Relaxed crystal structures

Ti5VN8 (F-43m), relaxed in r2SCAN:
{"group": "F-43m", "cell": {"a": 8.415}, "sites": [["V", "4a", 0, 0, 0], ["Ti", "4c", 0.25, 0.25, 0.25], ["Ti", "16e", 0.6235, 0.6235, 0.6235], ["N", "16e", 0.3826, 0.3826, 0.3826], ["N", "16e", 0.8732, 0.8732, 0.8732]]}

MnTiN (P4/mmm), relaxed in r2SCAN:
{"group": "P4/mmm", "cell": {"a": 2.962, "c": 11.627}, "sites": [["Mn", "1c", 0.5, 0.5, 0], ["Mn", "2g", 0, 0, 0.1472], ["N", "2g", 0, 0, 0.3216], ["Ti", "2h", 0.5, 0.5, 0.3137], ["Ti", "1b", 0, 0, 0.5], ["N", "1d", 0.5, 0.5, 0.5]]}

CrTi2N3 (Immm), relaxed in r2SCAN:
{"group": "Immm", "cell": {"a": 2.978, "b": 8.895, "c": 4.212}, "sites": [["Cr", "2a", 0, 0, 0], ["Ti", "4g", 0, 0.3388, 0], ["N", "2c", 0.5, 0.5, 0], ["N", "4h", 0, 0.336, 0.5]]}

CrTi3N4 (Pm-3m), relaxed in r2SCAN:
{"group": "Pm-3m", "cell": {"a": 4.212}, "sites": [["Cr", "1a", 0, 0, 0], ["Ti", "3c", 0, 0.5, 0.5], ["N", "1b", 0.5, 0.5, 0.5], ["N", "3d", 0.5, 0, 0]]}

MnTi3N4 (Pm-3m), relaxed in PBEsol:
{"group": "Pm-3m", "cell": {"a": 4.179}, "sites": [["Mn", "1a", 0, 0, 0], ["Ti", "3c", 0, 0.5, 0.5], ["N", "1b", 0.5, 0.5, 0.5], ["N", "3d", 0.5, 0, 0]]}

Mn2Ti3N3 (I4/mmm), relaxed in r2SCAN:
{"group": "I4/mmm", "cell": {"a": 2.997, "c": 18.627}, "sites": [["Ti", "2a", 0, 0, 0], ["N", "2b", 0, 0, 0.5], ["N", "4e", 0, 0, 0.111], ["Mn", "4e", 0, 0, 0.214], ["Ti", "4e", 0, 0, 0.3845]]}

Fe2Ti3N3 (I4/mmm), relaxed in r2SCAN:
{"group": "I4/mmm", "cell": {"a": 2.98, "c": 18.427}, "sites": [["Ti", "2a", 0, 0, 0], ["N", "2b", 0, 0, 0.5], ["N", "4e", 0, 0, 0.1113], ["Fe", "4e", 0, 0, 0.2175], ["Ti", "4e", 0, 0, 0.3808]]}

Mn2Ti5N8 (I4/mmm), relaxed in r2SCAN:
{"group": "I4/mmm", "cell": {"a": 5.947, "c": 8.316}, "sites": [["Mn", "4c", 0, 0.5, 0], ["Ti", "2b", 0, 0, 0.5], ["Ti", "8f", 0.25, 0.25, 0.25], ["N", "8h", 0.2587, 0.2587, 0], ["N", "4e", 0, 0, 0.2557], ["N", "4d", 0, 0.5, 0.25]]}

Mn3Ti8N12 (C2/m), relaxed in PBEsol:
{"group": "C2/m", "cell": {"a": 10.203, "b": 5.883, "c": 7.175, "beta": 89.77}, "sites": [["Mn", "2a", 0, 0, 0], ["Mn", "4i", 0.6625, 0, 0.3251], ["Ti", "4e", 0.25, 0.25, 0], ["Ti", "4i", 0.1692, 0, 0.346], ["Ti", "8j", 0.923, 0.2551, 0.3203], ["N", "2c", 0, 0, 0.5], ["N", "2d", 0, 0.5, 0.5], ["N", "4f", 0.25, 0.25, 0.5], ["N", "4i", 0.3303, 0, 0.1697], ["N", "4i", 0.834, 0, 0.1662], ["N", "8j", 0.087, 0.2412, 0.1705]]}

Mn2Ti6N9 (P-31m), relaxed in r2SCAN:
{"group": "P-31m", "cell": {"a": 5.2, "c": 7.426}, "sites": [["Mn", "2c", "1/3", "2/3", 0], ["Ti", "6k", 0.6709, 0, 0.3253], ["N", "6k", 0.344, 0, 0.1893], ["N", "1b", 0, 0, 0.5], ["N", "2d", "1/3", "2/3", 0.5]]}

Ti3VN4 (Pm-3m), relaxed in r2SCAN-L:
{"group": "Pm-3m", "cell": {"a": 4.221}, "sites": [["V", "1a", 0, 0, 0], ["Ti", "3c", 0, 0.5, 0.5], ["N", "1b", 0.5, 0.5, 0.5], ["N", "3d", 0.5, 0, 0]]}

Ti5V2N8 (I4/mmm), relaxed in r2SCAN:
{"group": "I4/mmm", "cell": {"a": 5.902, "c": 8.358}, "sites": [["V", "4c", 0, 0.5, 0], ["Ti", "2b", 0, 0, 0.5], ["Ti", "8f", 0.25, 0.25, 0.25], ["N", "8h", 0.2559, 0.2559, 0], ["N", "4e", 0, 0, 0.2564], ["N", "4d", 0, 0.5, 0.25]]}

Ti5V2N8 (C2/m), relaxed in r2SCAN-L:
{"group": "C2/m", "cell": {"a": 10.234, "b": 5.896, "c": 5.104, "beta": 109.48}, "sites": [["V", "4i", 0.7577, 0, 0.5288], ["Ti", "2b", 0, 0.5, 0], ["Ti", "4e", 0.25, 0.25, 0], ["Ti", "4h", 0, 0.2388, 0.5], ["N", "4i", 0.8708, 0, 0.261], ["N", "4i", 0.3759, 0, 0.2479], ["N", "8j", 0.1287, 0.2588, 0.2582]]}

Ti3VN5 (Cm), relaxed in r2SCAN:
{"group": "Cm", "cell": {"a": 9.379, "b": 4.092, "c": 6.624, "beta": 134.86}, "sites": [["V", "2a", 0.394, 0, 0.182], ["Ti", "2a", 0.1894, 0, 0.6013], ["Ti", "2a", 0.5999, 0, 0.8322], ["Ti", "2a", 0.7922, 0, 0.4208], ["N", "2a", 0.098, 0, 0.8058], ["N", "2a", 0.3068, 0, 0.439], ["N", "2a", 0.8873, 0, 0.2191], ["N", "2a", 0.6758, 0, 0.5875], ["N", "2a", 0.4909, 0, 0.0184]]}

Ti3VN5 (Cm), relaxed in PBEsol:
{"group": "Cm", "cell": {"a": 9.269, "b": 4.077, "c": 6.528, "beta": 134.84}, "sites": [["V", "2a", 0.394, 0, 0.182], ["Ti", "2a", 0.1907, 0, 0.5998], ["Ti", "2a", 0.6013, 0, 0.8297], ["Ti", "2a", 0.7962, 0, 0.4244], ["N", "2a", 0.0995, 0, 0.8104], ["N", "2a", 0.3047, 0, 0.429], ["N", "2a", 0.8912, 0, 0.2172], ["N", "2a", 0.6786, 0, 0.5909], ["N", "2a", 0.491, 0, 0.0184]]}

MnTiN (P4/nmm), relaxed in r2SCAN:
{"group": "P4/nmm", "origin": 2, "cell": {"a": 2.986, "c": 15.12}, "sites": [["Mn", "2c", 0.25, 0.25, 0.943], ["Mn", "2c", 0.25, 0.25, 0.1618], ["N", "2c", 0.25, 0.25, 0.2919], ["Ti", "2c", 0.25, 0.25, 0.4281], ["N", "2c", 0.25, 0.25, 0.5702], ["Ti", "2c", 0.25, 0.25, 0.7096]]}

MnTi2N2 (P4/nmm), relaxed in r2SCAN:
{"group": "P4/nmm", "origin": 2, "cell": {"a": 3.003, "c": 11.436}, "sites": [["Mn", "2c", 0.25, 0.25, 0.0591], ["N", "2c", 0.25, 0.25, 0.226], ["Ti", "2c", 0.25, 0.25, 0.4056], ["N", "2c", 0.25, 0.25, 0.5924], ["Ti", "2c", 0.25, 0.25, 0.7762]]}
